Relaxed structures from a DFT study of the Σ19 (331)[1-10] symmetric tilt grain boundary in rock-salt TaC

They can include metastable forms and reference structures, such as a clean host or a free molecule. Learned potentials proposed many of the starting structures, and made any amorphous part.

One form of the boundary (TaC), relaxed in r2SCAN:
{"group": "Cmc2_1", "cell": {"a": 3.155, "b": 13.752, "c": 25.232}, "sites": [["C", "4a", 0, 0.0112, 0.0703], ["C", "4a", 0, 0.0422, 0.4481], ["C", "4a", 0, 0.0628, 0.1937], ["C", "4a", 0, 0.094, 0.3208], ["C", "4a", 0, 0.2006, 0.7795], ["C", "4a", 0, 0.2535, 0.7317], ["C", "4a", 0, 0.2732, 0.9062], ["C", "4a", 0, 0.3046, 0.6107], ["C", "4a", 0, 0.3259, 0.029], ["C", "4a", 0, 0.3572, 0.4899], ["C", "4a", 0, 0.3784, 0.1514], ["C", "4a", 0, 0.4088, 0.3707], ["Ta", "4a", 0, 0.0661, 0.8172], ["Ta", "4a", 0, 0.0954, 0.7067], ["Ta", "4a", 0, 0.1169, 0.9295], ["Ta", "4a", 0, 0.1445, 0.5903], ["Ta", "4a", 0, 0.1676, 0.0509], ["Ta", "4a", 0, 0.2002, 0.467], ["Ta", "4a", 0, 0.217, 0.1705], ["Ta", "4a", 0, 0.2474, 0.3465], ["Ta", "4a", 0, 0.4066, 0.756], ["Ta", "4a", 0, 0.4284, 0.8859], ["Ta", "4a", 0, 0.463, 0.6327], ["Ta", "4a", 0, 0.4839, 0.0092]]}

One form of the boundary (48 C and 48 Ta atoms), relaxed in r2SCAN:
96
Lattice="6.31 0 0 -1.5775 6.8762 0 0 0 25.6128" pbc="T T T"
C 3.155 2.168 0.249
C -0.001 2.17 0.262
Ta 0 0 0.74
Ta 3.155 0 0.74
C 1.578 4.709 1.23
C 4.734 4.706 1.218
Ta 1.591 2.556 1.803
Ta 4.714 2.558 1.812
C 1.58 0.361 2.281
C 4.73 0.359 2.274
Ta 0.001 5.037 2.793
Ta 3.155 5.05 2.801
C 0.005 2.899 3.327
C 3.154 2.902 3.34
Ta 3.179 0.749 3.843
Ta -0.018 0.76 3.788
C 1.564 5.411 4.245
C 4.747 5.428 4.251
Ta 1.631 3.211 4.799
Ta 4.686 3.222 4.796
C 1.561 1.131 5.459
C 4.745 1.145 5.482
Ta 3.145 5.807 5.718
Ta 0.015 5.918 5.702
C 3.151 3.628 6.409
Ta -0.042 1.275 7.143
Ta 3.149 1.527 7.143
C 4.752 6.038 7.143
C 1.556 6.062 7.143
C 3.151 3.628 7.877
Ta 3.145 5.807 8.568
Ta 0.015 5.918 8.584
C 1.561 1.131 8.827
C 4.745 1.145 8.804
Ta 1.631 3.211 9.487
Ta 4.686 3.222 9.49
C 1.564 5.411 10.04
C 4.747 5.428 10.035
Ta 3.179 0.749 10.443
Ta -0.018 0.76 10.498
C 3.154 2.902 10.946
C 0.005 2.899 10.959
Ta 0.001 5.037 11.493
Ta 3.155 5.05 11.485
C 1.58 0.361 12.005
C 4.73 0.359 12.012
Ta 1.591 2.556 12.483
Ta 4.714 2.558 12.474
C 1.578 4.709 13.056
C 4.734 4.706 13.068
Ta 0 0 13.546
Ta 3.155 0 13.546
C -0.001 2.17 14.024
C 3.155 2.168 14.037
Ta 0.019 4.318 14.619
Ta 3.141 4.321 14.61
C 0.003 6.517 15.08
C 3.153 6.515 15.088
Ta 1.577 1.826 15.607
Ta 4.731 1.839 15.6
C 1.579 3.974 16.146
C 4.728 3.977 16.133
Ta 1.554 6.127 16.649
Ta 4.75 6.116 16.594
C -0.014 1.448 17.058
C 3.169 1.465 17.052
Ta 0.047 3.654 17.603
Ta 3.102 3.665 17.606
C -0.013 5.731 18.288
C 3.171 5.745 18.265
Ta 4.718 0.959 18.508
Ta 1.587 1.069 18.524
C 1.582 3.248 19.216
C -0.02 0.838 19.949
C 3.176 0.814 19.949
Ta 1.584 5.349 19.949
Ta 4.775 5.601 19.949
C 1.582 3.248 20.683
Ta 4.718 0.959 21.39
Ta 1.587 1.069 21.375
C -0.013 5.731 21.611
C 3.171 5.745 21.634
Ta 0.047 3.654 22.296
Ta 3.102 3.665 22.293
C -0.014 1.448 22.841
C 3.169 1.465 22.847
Ta 1.554 6.127 23.25
Ta 4.75 6.116 23.305
C 1.579 3.974 23.752
C 4.728 3.977 23.766
Ta 1.577 1.826 24.291
Ta 4.731 1.839 24.299
C 0.003 6.517 24.818
C 3.153 6.515 24.811
Ta 0.019 4.318 25.28
Ta 3.141 4.321 25.289

One form of the boundary (TaC), relaxed in r2SCAN:
{"group": "Cmc2_1", "cell": {"a": 3.155, "b": 13.752, "c": 25.315}, "sites": [["C", "4a", 0, 0.0309, 0.5741], ["C", "4a", 0, 0.0832, 0.4528], ["C", "4a", 0, 0.1361, 0.3286], ["C", "4a", 0, 0.1788, 0.7938], ["C", "4a", 0, 0.2322, 0.9128], ["C", "4a", 0, 0.2847, 0.0331], ["C", "4a", 0, 0.3344, 0.1555], ["C", "4a", 0, 0.3449, 0.611], ["C", "4a", 0, 0.3996, 0.4927], ["C", "4a", 0, 0.4225, 0.7073], ["C", "4a", 0, 0.4531, 0.3704], ["C", "4a", 0, 0.4859, 0.2371], ["Ta", "4a", 0, 0.0269, 0.8116], ["Ta", "4a", 0, 0.0734, 0.9306], ["Ta", "4a", 0, 0.1268, 0.0545], ["Ta", "4a", 0, 0.137, 0.7117], ["Ta", "4a", 0, 0.1758, 0.171], ["Ta", "4a", 0, 0.1883, 0.5951], ["Ta", "4a", 0, 0.2409, 0.4716], ["Ta", "4a", 0, 0.2949, 0.3534], ["Ta", "4a", 0, 0.3283, 0.774], ["Ta", "4a", 0, 0.3898, 0.8905], ["Ta", "4a", 0, 0.4436, 0.0134], ["Ta", "4a", 0, 0.4944, 0.1357]]}

One form of the boundary (TaC), relaxed in r2SCAN:
{"group": "Cmc2_1", "cell": {"a": 3.155, "b": 13.752, "c": 25.492}, "sites": [["C", "4a", 0, 0.0056, 0.3087], ["C", "4a", 0, 0.0443, 0.9314], ["C", "4a", 0, 0.0717, 0.2643], ["C", "4a", 0, 0.0971, 0.0516], ["C", "4a", 0, 0.1495, 0.17], ["C", "4a", 0, 0.1671, 0.7133], ["C", "4a", 0, 0.2195, 0.5923], ["C", "4a", 0, 0.2714, 0.4717], ["C", "4a", 0, 0.3241, 0.3508], ["C", "4a", 0, 0.3603, 0.891], ["C", "4a", 0, 0.4133, 0.012], ["C", "4a", 0, 0.4654, 0.1339], ["Ta", "4a", 0, 0.0149, 0.6919], ["Ta", "4a", 0, 0.0605, 0.5728], ["Ta", "4a", 0, 0.1128, 0.4513], ["Ta", "4a", 0, 0.1505, 0.7958], ["Ta", "4a", 0, 0.1645, 0.3327], ["Ta", "4a", 0, 0.2022, 0.9111], ["Ta", "4a", 0, 0.2568, 0.0319], ["Ta", "4a", 0, 0.3068, 0.1527], ["Ta", "4a", 0, 0.3294, 0.7281], ["Ta", "4a", 0, 0.3762, 0.6122], ["Ta", "4a", 0, 0.4297, 0.4911], ["Ta", "4a", 0, 0.4812, 0.3717]]}

The cleaved cell (24 C and 24 Ta atoms, net moment 0.3 μB), relaxed in r2SCAN with forces of up to 0.10 eV/Å left:
48
Lattice="3.155 0 0 -1.5775 6.8762 0 0 0 38.3152" pbc="T T F"
Ta 0 2.37 7.182
C 0.001 4.384 7.537
Ta 0 6.469 8.096
C 1.578 1.879 8.473
Ta 1.578 4.06 9.058
C 1.578 6.23 9.508
Ta 0 1.522 10.023
C 0.001 3.668 10.607
Ta 0.001 5.849 11.044
C 1.578 1.152 11.605
Ta 1.579 3.334 12.122
C 1.578 5.491 12.615
Ta 0.001 0.752 13.145
C 0.001 2.96 13.639
Ta 0.001 5.144 14.193
C 1.579 0.426 14.677
Ta 1.578 2.592 15.2
C 1.578 4.742 15.617
Ta 0.001 0.078 16.236
C 0.001 2.28 16.743
Ta 0.001 4.462 17.135
C 1.579 5.814 18.051
Ta 1.579 1.884 18.162
C 0.002 0.195 18.81
Ta 1.58 4.517 19.736
C 1.578 2.461 20.237
Ta 1.579 0.372 20.696
C 0.002 5.009 21.117
Ta 0.003 2.827 21.746
C 0.003 0.655 22.184
Ta 1.577 5.364 22.686
C 1.579 3.195 23.254
Ta 1.582 1.014 23.703
C 0.001 5.742 24.256
Ta 0 3.572 24.732
C 0.001 1.397 25.287
Ta 1.584 6.105 25.796
C 1.578 3.923 26.294
Ta 1.575 1.765 26.866
C 0.005 6.467 27.309
Ta -0.004 4.302 27.875
C 0.012 2.156 28.334
Ta 1.575 6.827 28.818
C 1.578 4.586 29.374
Ta 1.62 2.429 29.856
Ta -0.034 5.095 30.706
C -0.222 1.048 30.859
C -1.421 6.689 31.133
